Relaxed surfaces of Ta2N3 (Pnma)

Miller indices refer to the conventional cell with roughly a = 8.2 Å, b = 3.0 Å, c = 8.1 Å. A slab's termination, or an adsorbate's site, needn't be the most stable one. Unless it was free, the lattice is the bulk crystal's, which may come from another functional.

A (101) slab with CO added as an adsorbate (1 C, 48 N, 1 O and 32 Ta atoms), relaxed in RPBE with the first 56 atoms held:
82
Lattice="6.0212 0 0 0 11.6652 0 0 0 26.3301" pbc="T T F"
N 2.258 0.62 6.391
N 5.269 0.62 6.391
N 0.753 9.558 6.691
N 3.763 9.558 6.691
N 2.258 3.385 7.097
N 5.269 3.385 7.097
Ta 0.753 1.812 7.354
Ta 3.763 1.812 7.354
N 2.258 6.232 7.607
N 5.269 6.232 7.607
Ta 0.753 7.776 7.61
Ta 3.763 7.776 7.61
Ta 2.258 10.663 7.585
Ta 5.269 10.663 7.585
Ta 0.753 4.617 8.039
Ta 3.763 4.617 8.039
N 2.258 0.925 8.693
N 5.269 0.925 8.693
N 2.258 8.531 8.824
N 5.269 8.531 8.824
N 0.753 10.633 9.306
N 3.763 10.633 9.306
N 0.753 2.956 9.401
N 3.763 2.956 9.401
N 0.753 5.326 10.072
N 3.763 5.326 10.072
Ta 2.258 6.857 10.1
Ta 5.269 6.857 10.1
Ta 0.753 0.87 10.25
Ta 3.763 0.87 10.25
Ta 2.258 3.858 10.632
Ta 5.269 3.858 10.632
Ta 2.258 9.752 10.678
Ta 5.269 9.752 10.678
N 0.753 8.166 10.992
N 3.763 8.166 10.992
N 2.258 1.831 11.484
N 5.269 1.831 11.484
N 0.753 11.025 11.649
N 3.763 11.025 11.649
N 2.258 6.376 12.182
N 5.269 6.376 12.182
N 0.753 3.905 12.346
N 3.763 3.905 12.346
N 2.258 9.235 12.838
N 5.269 9.235 12.838
Ta 0.753 1.878 13.198
Ta 3.763 1.878 13.198
Ta 0.753 7.648 13.152
Ta 3.763 7.648 13.152
Ta 2.258 4.865 13.58
Ta 5.269 4.865 13.58
Ta 0.753 10.544 13.731
Ta 3.763 10.544 13.731
N 2.258 0.41 13.758
N 5.269 0.41 13.758
N 2.258 2.794 14.416
N 5.268 2.794 14.424
N 2.258 6.761 14.52
N 5.268 6.787 14.504
N 0.76 8.842 15.044
N 3.755 8.842 15.044
N 0.702 4.847 15.221
N 3.813 4.847 15.222
Ta 2.257 1.105 15.778
Ta 5.267 1.157 15.781
Ta 0.714 6.802 16.197
Ta 3.801 6.801 16.198
Ta 2.258 9.623 16.247
Ta 5.268 9.672 16.216
N 0.744 11.194 16.215
N 3.771 11.194 16.215
Ta 2.258 3.89 16.37
Ta 5.269 3.941 16.515
N 0.742 2.393 16.727
N 3.773 2.393 16.727
N 2.257 7.888 17.165
N 5.268 7.865 17.152
N 1.098 5.191 17.608
N 3.415 5.192 17.608
C 2.255 5.289 18.514
O 2.255 5.344 19.717

A (101) slab with CO added as an adsorbate (1 C, 48 N, 1 O and 32 Ta atoms), relaxed in RPBE with the first 56 atoms held:
82
Lattice="6.0212 0 0 0 11.6652 0 0 0 26.3301" pbc="T T F"
N 2.258 0.62 6.391
N 5.269 0.62 6.391
N 0.753 9.558 6.691
N 3.763 9.558 6.691
N 2.258 3.385 7.097
N 5.269 3.385 7.097
Ta 0.753 1.812 7.354
Ta 3.763 1.812 7.354
N 2.258 6.232 7.607
N 5.269 6.232 7.607
Ta 0.753 7.776 7.61
Ta 3.763 7.776 7.61
Ta 2.258 10.663 7.585
Ta 5.269 10.663 7.585
Ta 0.753 4.617 8.039
Ta 3.763 4.617 8.039
N 2.258 0.925 8.693
N 5.269 0.925 8.693
N 2.258 8.531 8.824
N 5.269 8.531 8.824
N 0.753 10.633 9.306
N 3.763 10.633 9.306
N 0.753 2.956 9.401
N 3.763 2.956 9.401
N 0.753 5.326 10.072
N 3.763 5.326 10.072
Ta 2.258 6.857 10.1
Ta 5.269 6.857 10.1
Ta 0.753 0.87 10.25
Ta 3.763 0.87 10.25
Ta 2.258 3.858 10.632
Ta 5.269 3.858 10.632
Ta 2.258 9.752 10.678
Ta 5.269 9.752 10.678
N 0.753 8.166 10.992
N 3.763 8.166 10.992
N 2.258 1.831 11.484
N 5.269 1.831 11.484
N 0.753 11.025 11.649
N 3.763 11.025 11.649
N 2.258 6.376 12.182
N 5.269 6.376 12.182
N 0.753 3.905 12.346
N 3.763 3.905 12.346
N 2.258 9.235 12.838
N 5.269 9.235 12.838
Ta 0.753 1.878 13.198
Ta 3.763 1.878 13.198
Ta 0.753 7.648 13.152
Ta 3.763 7.648 13.152
Ta 2.258 4.865 13.58
Ta 5.269 4.865 13.58
Ta 0.753 10.544 13.731
Ta 3.763 10.544 13.731
N 2.258 0.41 13.758
N 5.269 0.41 13.758
N 2.253 2.805 14.432
N 5.273 2.805 14.432
N 2.285 6.775 14.508
N 5.241 6.775 14.508
N 3.763 8.863 15.028
N 0.753 8.813 15.062
N 3.763 4.822 15.161
N 0.753 4.888 15.347
Ta 2.24 1.123 15.77
Ta 5.286 1.123 15.77
Ta 0.752 6.961 16.092
Ta 2.279 9.653 16.228
Ta 5.247 9.653 16.227
N 0.753 11.17 16.178
N 3.763 11.199 16.234
Ta 3.763 6.716 16.264
Ta 2.312 3.887 16.483
Ta 5.213 3.888 16.484
N 0.753 2.342 16.75
N 3.763 2.376 16.698
N 2.261 7.836 17.168
N 5.265 7.836 17.168
N 3.762 5.094 17.498
N 0.751 4.883 17.891
C 0.751 5.163 19.095
O 0.751 5.444 20.233

A (013) slab with O added as an adsorbate (48 N, 1 O and 32 Ta atoms), relaxed in RPBE with the first 40 atoms held:
81
Lattice="8.2622 0 0 0 12.2224 0 0 0 21.9341" pbc="T T F"
N 1.478 0.461 5.566
N 2.653 6.572 5.566
Ta 2.645 1.827 6.346
N 3.788 3.569 6.298
Ta 1.486 7.939 6.346
N 0.343 9.68 6.298
Ta 4.206 5.712 6.387
Ta 8.187 11.823 6.387
N 7.161 1.474 6.497
N 5.233 7.585 6.497
N 6.096 4.76 6.741
N 6.297 10.871 6.741
N 1.1 3.352 6.837
N 3.031 9.463 6.837
N 4.382 0.889 6.879
N 8.011 7 6.879
Ta 5.684 2.626 7.176
Ta 8.062 4.919 7.168
Ta 6.709 8.738 7.176
Ta 4.332 11.03 7.168
Ta 0.183 1.908 8.235
Ta 3.949 8.019 8.235
N 2.312 1.757 8.339
N 1.819 7.868 8.339
Ta 2.536 3.886 8.357
N 3.75 5.75 8.359
Ta 1.595 9.997 8.357
N 0.381 11.861 8.359
N 7.247 3.64 8.574
N 5.146 9.751 8.574
N 1.035 5.341 8.846
N 3.096 11.452 8.846
N 6.466 1.103 8.975
N 4.557 3.19 8.984
N 5.927 7.214 8.975
N 7.836 9.301 8.984
Ta 4.307 1.019 9.108
Ta 5.73 5.021 9.147
Ta 8.086 7.13 9.108
Ta 6.664 11.132 9.147
Ta 0.179 3.994 10.325
Ta 2.503 6.097 10.3
Ta 3.952 10.101 10.328
Ta 1.582 12.197 10.32
N 0.426 1.839 10.45
N 3.693 7.925 10.449
N 2.343 3.925 10.458
N 1.779 10.036 10.455
N 7.221 5.814 10.59
N 5.165 11.901 10.582
N 3.139 1.398 10.855
N 0.969 7.532 10.883
N 7.868 11.508 10.969
Ta 6.732 1.061 11.1
N 6.449 3.255 11.101
N 4.509 5.372 11.065
Ta 5.684 7.219 11.108
N 5.946 9.341 11.09
Ta 4.323 3.116 11.213
Ta 8.149 9.437 11.417
Ta 3.923 0.078 12.247
Ta 1.55 2.373 12.253
Ta 0.174 6.223 12.261
Ta 2.613 8.429 12.266
N 0.246 4.13 12.537
N 3.867 10.23 12.546
N 1.94 0.209 12.56
N 5.279 1.626 12.561
N 2.157 6.305 12.641
N 7.098 7.728 12.615
N 3.041 3.5 12.934
Ta 4.05 5.394 13.046
N 1.141 9.55 12.983
Ta 6.799 3.184 13.094
N 4.427 7.516 13.138
Ta 5.599 9.295 13.078
N 7.975 1.487 13.214
N 6.901 10.573 13.6
Ta 0.319 11.709 13.712
N 5.609 4.53 13.854
O 0.793 11.819 15.386

A (013) slab with CO added as an adsorbate (1 C, 48 N, 1 O and 32 Ta atoms), relaxed in RPBE with the first 40 atoms held:
82
Lattice="8.2622 0 0 0 12.2224 0 0 0 21.9341" pbc="T T F"
N 1.478 0.461 5.566
N 2.653 6.572 5.566
Ta 2.645 1.827 6.346
N 3.788 3.569 6.298
Ta 1.486 7.939 6.346
N 0.343 9.68 6.298
Ta 4.206 5.712 6.387
Ta 8.187 11.823 6.387
N 7.161 1.474 6.497
N 5.233 7.585 6.497
N 6.096 4.76 6.741
N 6.297 10.871 6.741
N 1.1 3.352 6.837
N 3.031 9.463 6.837
N 4.382 0.889 6.879
N 8.011 7 6.879
Ta 5.684 2.626 7.176
Ta 8.062 4.919 7.168
Ta 6.709 8.738 7.176
Ta 4.332 11.03 7.168
Ta 0.183 1.908 8.235
Ta 3.949 8.019 8.235
N 2.312 1.757 8.339
N 1.819 7.868 8.339
Ta 2.536 3.886 8.357
N 3.75 5.75 8.359
Ta 1.595 9.997 8.357
N 0.381 11.861 8.359
N 7.247 3.64 8.574
N 5.146 9.751 8.574
N 1.035 5.341 8.846
N 3.096 11.452 8.846
N 6.466 1.103 8.975
N 4.557 3.19 8.984
N 5.927 7.214 8.975
N 7.836 9.301 8.984
Ta 4.307 1.019 9.108
Ta 5.73 5.021 9.147
Ta 8.086 7.13 9.108
Ta 6.664 11.132 9.147
Ta 0.17 3.996 10.324
Ta 2.515 6.049 10.317
Ta 3.947 10.125 10.329
Ta 1.6 12.208 10.298
N 0.429 1.825 10.45
N 3.738 7.922 10.416
N 2.333 3.886 10.472
N 1.798 10.041 10.517
N 7.264 5.818 10.643
N 5.161 11.892 10.584
N 3.103 1.369 10.863
N 1.041 7.469 10.899
N 6.46 3.271 11.049
N 4.575 5.375 11.021
Ta 6.654 1.174 11.051
Ta 5.768 7.256 11.082
Ta 8.129 9.248 11.116
N 5.977 9.385 11.098
N 7.884 11.517 11.077
Ta 4.328 3.107 11.165
Ta 1.589 2.406 12.246
Ta 2.768 8.339 12.212
Ta 3.948 0.124 12.251
Ta 0.324 6.091 12.363
N 5.243 1.678 12.627
N 0.268 4.077 12.559
N 2.327 6.248 12.555
N 3.82 10.251 12.572
N 1.938 0.234 12.698
N 7.355 7.973 12.714
N 3.066 3.51 12.972
Ta 4.159 5.27 13.016
N 4.566 7.599 13.025
Ta 5.589 9.436 13.04
Ta 8.255 11.781 13.047
N 7.845 1.471 13.14
Ta 6.636 3.229 13.075
N 0.999 9.273 13.143
C 0.222 8.221 13.54
N 6.796 10.731 13.851
N 5.749 4.698 13.985
O 0.559 7.25 14.323

A (013) slab with CO added as an adsorbate (1 C, 48 N, 1 O and 32 Ta atoms), relaxed in RPBE with the first 40 atoms held:
82
Lattice="8.2622 0 0 0 12.2224 0 0 0 21.9341" pbc="T T F"
N 1.478 0.461 5.566
N 2.653 6.572 5.566
Ta 2.645 1.827 6.346
N 3.788 3.569 6.298
Ta 1.486 7.939 6.346
N 0.343 9.68 6.298
Ta 4.206 5.712 6.387
Ta 8.187 11.823 6.387
N 7.161 1.474 6.497
N 5.233 7.585 6.497
N 6.096 4.76 6.741
N 6.297 10.871 6.741
N 1.1 3.352 6.837
N 3.031 9.463 6.837
N 4.382 0.889 6.879
N 8.011 7 6.879
Ta 5.684 2.626 7.176
Ta 8.062 4.919 7.168
Ta 6.709 8.738 7.176
Ta 4.332 11.03 7.168
Ta 0.183 1.908 8.235
Ta 3.949 8.019 8.235
N 2.312 1.757 8.339
N 1.819 7.868 8.339
Ta 2.536 3.886 8.357
N 3.75 5.75 8.359
Ta 1.595 9.997 8.357
N 0.381 11.861 8.359
N 7.247 3.64 8.574
N 5.146 9.751 8.574
N 1.035 5.341 8.846
N 3.096 11.452 8.846
N 6.466 1.103 8.975
N 4.557 3.19 8.984
N 5.927 7.214 8.975
N 7.836 9.301 8.984
Ta 4.307 1.019 9.108
Ta 5.73 5.021 9.147
Ta 8.086 7.13 9.108
Ta 6.664 11.132 9.147
Ta 0.184 3.996 10.312
Ta 2.515 6.112 10.286
Ta 3.948 10.113 10.319
Ta 1.599 12.206 10.283
N 2.343 3.917 10.448
N 3.696 7.936 10.441
N 0.428 1.825 10.455
N 1.795 10.019 10.461
N 7.23 5.796 10.615
N 5.16 11.901 10.586
N 3.109 1.377 10.863
N 0.997 7.472 10.899
Ta 6.661 1.129 11.07
N 6.438 3.267 11.121
N 4.521 5.376 11.101
Ta 5.71 7.254 11.069
N 5.923 9.394 11.068
N 7.878 11.492 11.074
Ta 4.328 3.102 11.199
Ta 8.061 9.227 11.178
Ta 1.544 2.366 12.238
Ta 2.58 8.502 12.245
Ta 3.927 0.097 12.263
Ta 0.171 6.164 12.358
N 0.299 4.066 12.468
N 7.13 7.837 12.498
N 3.87 10.248 12.538
N 5.225 1.655 12.618
N 1.961 0.257 12.707
N 2.176 6.337 12.661
N 1.093 9.652 12.948
N 3.062 3.562 12.956
Ta 3.933 5.397 13.023
N 7.935 1.45 13.139
Ta 6.825 3.099 13.133
N 4.434 7.594 13.129
Ta 5.608 9.308 13.08
Ta 0.086 11.462 13.05
N 6.76 10.683 13.876
N 5.575 4.784 14.16
C 6.875 4.938 14.263
O 7.668 5.944 14.433

A (013) slab with CO added as an adsorbate (1 C, 48 N, 1 O and 32 Ta atoms), relaxed in RPBE with the first 40 atoms held:
82
Lattice="8.2622 0 0 0 12.2224 0 0 0 21.9341" pbc="T T F"
N 1.478 0.461 5.566
N 2.653 6.572 5.566
Ta 2.645 1.827 6.346
N 3.788 3.569 6.298
Ta 1.486 7.939 6.346
N 0.343 9.68 6.298
Ta 4.206 5.712 6.387
Ta 8.187 11.823 6.387
N 7.161 1.474 6.497
N 5.233 7.585 6.497
N 6.096 4.76 6.741
N 6.297 10.871 6.741
N 1.1 3.352 6.837
N 3.031 9.463 6.837
N 4.382 0.889 6.879
N 8.011 7 6.879
Ta 5.684 2.626 7.176
Ta 8.062 4.919 7.168
Ta 6.709 8.738 7.176
Ta 4.332 11.03 7.168
Ta 0.183 1.908 8.235
Ta 3.949 8.019 8.235
N 2.312 1.757 8.339
N 1.819 7.868 8.339
Ta 2.536 3.886 8.357
N 3.75 5.75 8.359
Ta 1.595 9.997 8.357
N 0.381 11.861 8.359
N 7.247 3.64 8.574
N 5.146 9.751 8.574
N 1.035 5.341 8.846
N 3.096 11.452 8.846
N 6.466 1.103 8.975
N 4.557 3.19 8.984
N 5.927 7.214 8.975
N 7.836 9.301 8.984
Ta 4.307 1.019 9.108
Ta 5.73 5.021 9.147
Ta 8.086 7.13 9.108
Ta 6.664 11.132 9.147
Ta 0.178 3.992 10.324
Ta 2.54 6.097 10.302
Ta 3.956 10.106 10.324
Ta 1.6 12.216 10.284
N 0.427 1.821 10.447
N 3.705 7.937 10.448
N 2.334 3.908 10.467
N 1.796 10.024 10.458
N 7.233 5.785 10.586
N 5.166 11.896 10.589
N 3.119 1.378 10.861
N 1.011 7.493 10.852
Ta 6.671 1.127 11.074
N 6.449 3.261 11.094
N 4.519 5.372 11.055
Ta 5.706 7.213 11.097
N 5.946 9.359 11.093
N 7.879 11.486 11.071
Ta 4.315 3.131 11.2
Ta 8.074 9.218 11.201
Ta 2.579 8.493 12.246
Ta 3.935 0.102 12.263
Ta 1.561 2.38 12.254
Ta 0.208 6.204 12.258
N 5.239 1.666 12.597
N 0.264 4.122 12.551
N 2.176 6.365 12.64
N 7.158 7.763 12.589
N 3.88 10.243 12.55
N 1.968 0.252 12.692
N 1.098 9.648 12.935
N 3.04 3.521 12.953
Ta 0.08 11.509 13.044
N 7.93 1.445 13.136
Ta 6.795 3.176 13.085
N 4.466 7.569 13.138
Ta 5.608 9.3 13.084
Ta 4.066 5.384 13.15
N 5.679 4.567 13.895
N 6.782 10.663 13.867
C 3.38 5.363 15.33
O 3.097 5.295 16.436

A (013) slab with CO added as an adsorbate (1 C, 48 N, 1 O and 32 Ta atoms), relaxed in RPBE with the first 40 atoms held:
82
Lattice="8.2622 0 0 0 12.2224 0 0 0 21.9341" pbc="T T F"
N 1.478 0.461 5.566
N 2.653 6.572 5.566
Ta 2.645 1.827 6.346
N 3.788 3.569 6.298
Ta 1.486 7.939 6.346
N 0.343 9.68 6.298
Ta 4.206 5.712 6.387
Ta 8.187 11.823 6.387
N 7.161 1.474 6.497
N 5.233 7.585 6.497
N 6.096 4.76 6.741
N 6.297 10.871 6.741
N 1.1 3.352 6.837
N 3.031 9.463 6.837
N 4.382 0.889 6.879
N 8.011 7 6.879
Ta 5.684 2.626 7.176
Ta 8.062 4.919 7.168
Ta 6.709 8.738 7.176
Ta 4.332 11.03 7.168
Ta 0.183 1.908 8.235
Ta 3.949 8.019 8.235
N 2.312 1.757 8.339
N 1.819 7.868 8.339
Ta 2.536 3.886 8.357
N 3.75 5.75 8.359
Ta 1.595 9.997 8.357
N 0.381 11.861 8.359
N 7.247 3.64 8.574
N 5.146 9.751 8.574
N 1.035 5.341 8.846
N 3.096 11.452 8.846
N 6.466 1.103 8.975
N 4.557 3.19 8.984
N 5.927 7.214 8.975
N 7.836 9.301 8.984
Ta 4.307 1.019 9.108
Ta 5.73 5.021 9.147
Ta 8.086 7.13 9.108
Ta 6.664 11.132 9.147
Ta 0.17 3.993 10.32
Ta 2.531 6.053 10.285
Ta 3.95 10.13 10.339
Ta 1.598 12.212 10.287
N 3.742 7.933 10.445
N 0.422 1.834 10.45
N 2.326 3.892 10.479
N 1.775 10.058 10.522
N 7.247 5.793 10.588
N 5.161 11.901 10.585
N 3.101 1.364 10.872
N 1.065 7.467 10.872
Ta 6.641 1.191 11.043
N 6.43 3.29 11.038
N 4.533 5.379 11.045
Ta 5.778 7.24 11.083
Ta 8.135 9.195 11.127
N 6.008 9.394 11.066
N 7.89 11.531 11.073
Ta 4.308 3.104 11.165
Ta 3.961 0.11 12.259
Ta 1.566 2.434 12.253
Ta 0.242 6.18 12.267
Ta 2.904 8.287 12.267
N 0.235 4.114 12.548
N 5.227 1.688 12.629
N 7.236 7.812 12.593
N 3.938 10.217 12.565
N 1.944 0.245 12.724
N 2.22 6.31 12.736
N 3.036 3.525 12.979
Ta 4.098 5.292 13.043
Ta 0.007 11.865 13.023
N 7.827 1.523 13.148
Ta 6.625 3.268 13.062
N 4.575 7.553 13.084
Ta 5.761 9.351 13.055
N 1.271 9.349 13.305
N 6.936 10.67 13.854
N 5.684 4.694 13.988
C 1.021 9.073 14.482
O 0.82 8.824 15.616

A (100) slab with Cl added as an adsorbate (1 Cl, 48 N and 32 Ta atoms), relaxed in RPBE with the first 40 atoms held:
81
Lattice="6.0212 0 0 0 8.2348 0 0 0 30.9226" pbc="T T F"
N 0.753 3.177 5.599
N 3.763 3.177 5.599
Ta 2.258 3.983 6.46
Ta 5.269 3.983 6.46
N 0.753 5.621 6.973
N 3.763 5.621 6.973
N 2.258 0.368 7.08
N 5.269 0.368 7.08
Ta 2.258 6.752 7.89
Ta 5.269 6.752 7.89
Ta 0.753 1.303 8.122
Ta 3.763 1.303 8.122
N 2.258 3.028 8.237
N 5.269 3.028 8.237
N 0.753 7.682 9.108
N 3.763 7.682 9.108
N 2.258 5.444 9.612
N 5.269 5.444 9.612
Ta 0.753 3.958 9.694
Ta 3.763 3.958 9.694
N 0.753 1.684 10.259
N 3.763 1.684 10.259
Ta 2.258 0.15 10.559
Ta 5.269 0.15 10.559
N 2.258 3.647 11.204
N 5.269 3.647 11.204
N 0.753 7.155 11.701
N 3.763 7.155 11.701
Ta 2.258 5.642 11.922
Ta 5.269 5.642 11.922
Ta 0.753 2.536 12.372
Ta 3.763 2.536 12.372
N 2.258 0.999 12.557
N 5.269 0.999 12.557
N 0.753 4.481 13.146
N 3.763 4.481 13.146
Ta 0.753 8.137 13.758
Ta 3.763 8.137 13.758
N 2.258 6.563 13.914
N 5.269 6.563 13.914
N 0.753 2.468 14.507
N 3.763 2.469 14.512
Ta 2.254 4.039 14.665
Ta 5.273 4.039 14.665
N 2.25 0.39 15.273
N 5.276 0.39 15.273
N 0.753 5.134 15.884
N 3.763 5.125 15.877
Ta 2.269 6.675 16.044
Ta 5.257 6.675 16.044
Ta 0.753 1.535 16.478
Ta 3.763 1.527 16.481
N 2.257 3.047 16.715
N 5.27 3.047 16.715
N 0.753 7.765 17.216
N 3.763 7.77 17.215
Ta 3.763 4.257 17.843
Ta 0.753 4.274 17.896
N 2.273 5.794 18.198
N 5.254 5.794 18.198
N 0.753 1.379 18.729
N 3.763 1.366 18.724
Ta 2.239 8.067 18.759
Ta 5.287 8.067 18.759
N 2.253 3.578 19.313
N 5.273 3.578 19.313
N 0.753 7.197 20.115
N 3.763 7.151 20.053
Ta 2.2 5.44 20.384
Ta 5.327 5.44 20.384
Ta 0.752 2.561 20.505
Ta 3.763 2.593 20.462
N 2.279 1.372 21.329
N 5.247 1.372 21.329
N 3.763 4.471 21.26
N 0.753 4.399 21.386
Ta 3.764 7.973 21.821
Ta 0.753 8.07 22.231
N 2.263 6.893 22.396
N 5.264 6.893 22.395
Cl 0.752 0.995 24.282

A (100) slab with Cl added as an adsorbate (1 Cl, 48 N and 32 Ta atoms), relaxed in RPBE with the first 40 atoms held:
81
Lattice="6.0212 0 0 0 8.2348 0 0 0 30.9226" pbc="T T F"
N 0.753 3.177 5.599
N 3.763 3.177 5.599
Ta 2.258 3.983 6.46
Ta 5.269 3.983 6.46
N 0.753 5.621 6.973
N 3.763 5.621 6.973
N 2.258 0.368 7.08
N 5.269 0.368 7.08
Ta 2.258 6.752 7.89
Ta 5.269 6.752 7.89
Ta 0.753 1.303 8.122
Ta 3.763 1.303 8.122
N 2.258 3.028 8.237
N 5.269 3.028 8.237
N 0.753 7.682 9.108
N 3.763 7.682 9.108
N 2.258 5.444 9.612
N 5.269 5.444 9.612
Ta 0.753 3.958 9.694
Ta 3.763 3.958 9.694
N 0.753 1.684 10.259
N 3.763 1.684 10.259
Ta 2.258 0.15 10.559
Ta 5.269 0.15 10.559
N 2.258 3.647 11.204
N 5.269 3.647 11.204
N 0.753 7.155 11.701
N 3.763 7.155 11.701
Ta 2.258 5.642 11.922
Ta 5.269 5.642 11.922
Ta 0.753 2.536 12.372
Ta 3.763 2.536 12.372
N 2.258 0.999 12.557
N 5.269 0.999 12.557
N 0.753 4.481 13.146
N 3.763 4.481 13.146
Ta 0.753 8.137 13.758
Ta 3.763 8.137 13.758
N 2.258 6.563 13.914
N 5.269 6.563 13.914
N 0.749 2.461 14.505
N 3.766 2.461 14.505
Ta 2.258 4.031 14.663
Ta 5.269 4.035 14.655
N 2.258 0.381 15.284
N 5.269 0.386 15.278
N 0.745 5.13 15.87
N 3.771 5.13 15.87
Ta 2.258 6.666 16.055
Ta 5.269 6.673 16.062
Ta 0.744 1.524 16.481
Ta 3.772 1.524 16.481
N 2.258 3.037 16.693
N 5.269 3.034 16.717
N 0.745 7.764 17.231
N 3.771 7.764 17.231
Ta 0.746 4.28 17.855
Ta 3.77 4.28 17.855
N 2.258 5.797 18.16
N 5.269 5.822 18.217
N 0.785 1.356 18.69
N 3.731 1.356 18.69
Ta 2.258 8.038 18.783
Ta 5.269 8.07 18.821
N 2.258 3.549 19.271
N 5.269 3.564 19.292
N 0.819 7.148 20.153
N 3.697 7.148 20.153
Ta 2.258 5.354 20.318
Ta 0.752 2.54 20.443
Ta 3.764 2.54 20.443
Ta 5.269 5.425 20.394
N 5.269 1.228 21.041
N 2.258 1.365 21.335
N 0.779 4.374 21.312
N 3.736 4.374 21.312
Ta 0.719 7.966 22.048
Ta 3.797 7.966 22.048
N 5.269 6.701 22.255
N 2.258 7.108 22.783
Cl 5.269 0.911 23.923

A (100) slab (48 N and 32 Ta atoms), relaxed in RPBE with the first 40 atoms held:
80
Lattice="6.0212 0 0 0 8.2348 0 0 0 30.9226" pbc="T T F"
N 0.753 3.177 5.599
N 3.763 3.177 5.599
Ta 2.258 3.983 6.46
Ta 5.269 3.983 6.46
N 0.753 5.621 6.973
N 3.763 5.621 6.973
N 2.258 0.368 7.08
N 5.269 0.368 7.08
Ta 2.258 6.752 7.89
Ta 5.269 6.752 7.89
Ta 0.753 1.303 8.122
Ta 3.763 1.303 8.122
N 2.258 3.028 8.237
N 5.269 3.028 8.237
N 0.753 7.682 9.108
N 3.763 7.682 9.108
N 2.258 5.444 9.612
N 5.269 5.444 9.612
Ta 0.753 3.958 9.694
Ta 3.763 3.958 9.694
N 0.753 1.684 10.259
N 3.763 1.684 10.259
Ta 2.258 0.15 10.559
Ta 5.269 0.15 10.559
N 2.258 3.647 11.204
N 5.269 3.647 11.204
N 0.753 7.155 11.701
N 3.763 7.155 11.701
Ta 2.258 5.642 11.922
Ta 5.269 5.642 11.922
Ta 0.753 2.536 12.372
Ta 3.763 2.536 12.372
N 2.258 0.999 12.557
N 5.269 0.999 12.557
N 0.753 4.481 13.146
N 3.763 4.481 13.146
Ta 0.753 8.137 13.758
Ta 3.763 8.137 13.758
N 2.258 6.563 13.914
N 5.269 6.563 13.914
N 0.753 2.442 14.509
N 3.763 2.442 14.509
Ta 2.258 4.016 14.664
Ta 5.269 4.016 14.664
N 2.258 0.362 15.277
N 5.268 0.362 15.277
N 0.753 5.115 15.865
N 3.763 5.115 15.865
Ta 2.258 6.652 16.049
Ta 5.269 6.652 16.049
Ta 0.753 1.523 16.501
Ta 3.763 1.523 16.501
N 2.258 3.037 16.722
N 5.268 3.037 16.722
N 0.753 7.761 17.218
N 3.763 7.762 17.218
Ta 0.753 4.267 17.864
Ta 3.763 4.268 17.865
N 2.258 5.801 18.163
N 5.269 5.801 18.163
Ta 2.258 8.071 18.731
Ta 5.269 8.071 18.731
N 0.753 1.323 18.807
N 3.763 1.324 18.806
N 2.257 3.563 19.314
N 5.269 3.563 19.314
N 0.753 7.143 20.186
N 3.763 7.142 20.187
Ta 2.259 5.417 20.301
Ta 5.268 5.417 20.301
Ta 0.752 2.636 20.534
Ta 3.763 2.632 20.533
N 0.753 4.481 21.347
N 3.763 4.48 21.346
N 2.258 1.499 21.446
N 5.268 1.499 21.446
Ta 0.753 8.097 21.963
Ta 3.764 8.098 21.963
N 2.258 7.292 22.825
N 5.269 7.292 22.825

A (100) slab with N added as an adsorbate (49 N and 32 Ta atoms), relaxed in RPBE with the first 40 atoms held:
81
Lattice="6.0212 0 0 0 8.2348 0 0 0 30.9226" pbc="T T F"
N 0.753 3.177 5.599
N 3.763 3.177 5.599
Ta 2.258 3.983 6.46
Ta 5.269 3.983 6.46
N 0.753 5.621 6.973
N 3.763 5.621 6.973
N 2.258 0.368 7.08
N 5.269 0.368 7.08
Ta 2.258 6.752 7.89
Ta 5.269 6.752 7.89
Ta 0.753 1.303 8.122
Ta 3.763 1.303 8.122
N 2.258 3.028 8.237
N 5.269 3.028 8.237
N 0.753 7.682 9.108
N 3.763 7.682 9.108
N 2.258 5.444 9.612
N 5.269 5.444 9.612
Ta 0.753 3.958 9.694
Ta 3.763 3.958 9.694
N 0.753 1.684 10.259
N 3.763 1.684 10.259
Ta 2.258 0.15 10.559
Ta 5.269 0.15 10.559
N 2.258 3.647 11.204
N 5.269 3.647 11.204
N 0.753 7.155 11.701
N 3.763 7.155 11.701
Ta 2.258 5.642 11.922
Ta 5.269 5.642 11.922
Ta 0.753 2.536 12.372
Ta 3.763 2.536 12.372
N 2.258 0.999 12.557
N 5.269 0.999 12.557
N 0.753 4.481 13.146
N 3.763 4.481 13.146
Ta 0.753 8.137 13.758
Ta 3.763 8.137 13.758
N 2.258 6.563 13.914
N 5.269 6.563 13.914
N 0.75 2.462 14.51
N 3.766 2.462 14.51
Ta 2.258 4.029 14.659
Ta 5.269 4.033 14.66
N 2.258 0.387 15.28
N 5.269 0.384 15.276
N 0.758 5.127 15.871
N 3.758 5.127 15.871
Ta 2.258 6.671 16.05
Ta 5.269 6.669 16.05
Ta 0.746 1.525 16.487
Ta 3.77 1.525 16.487
N 2.258 3.035 16.715
N 5.269 3.036 16.713
N 0.754 7.764 17.224
N 3.762 7.764 17.224
Ta 0.758 4.275 17.852
Ta 3.758 4.275 17.852
N 2.258 5.813 18.214
N 5.269 5.799 18.155
N 0.762 1.346 18.744
N 3.754 1.346 18.744
Ta 2.258 8.028 18.785
Ta 5.269 8.068 18.774
N 2.258 3.59 19.317
N 5.269 3.573 19.277
N 0.7 7.157 20.145
N 3.816 7.157 20.145
Ta 5.269 5.419 20.298
Ta 2.258 5.446 20.423
Ta 0.759 2.604 20.475
Ta 3.757 2.604 20.475
N 5.269 1.397 21.321
N 0.71 4.438 21.325
N 3.806 4.438 21.325
N 2.258 1.46 21.382
Ta 0.764 8.108 22.042
Ta 3.752 8.108 22.042
N 2.258 6.709 22.233
N 5.269 7.262 22.828
N 2.258 7.592 23.371
